Relaxed crystal structures

CdTe (Im-3), relaxed in r2SCAN+rVV10:
{"group": "Im-3", "cell": {"a": 13.194}, "sites": [["Cd", "12e", 0.1475, 0, 0.5], ["Te", "12e", 0.3516, 0, 0.5]]}

ZnTe (Im-3), relaxed in r2SCAN+rVV10:
{"group": "Im-3", "cell": {"a": 12.268}, "sites": [["Zn", "12e", 0.1436, 0, 0.5], ["Te", "12e", 0.3483, 0, 0.5]]}

ZnTe (R-3), relaxed in r2SCAN+rVV10:
{"group": "R-3", "cell": {"a": 14.254, "c": 6.979}, "sites": [["Zn", "18f", 0.0816, 0.2705, 0.4925], ["Te", "18f", 0.9643, 0.1535, 0.7686]]}
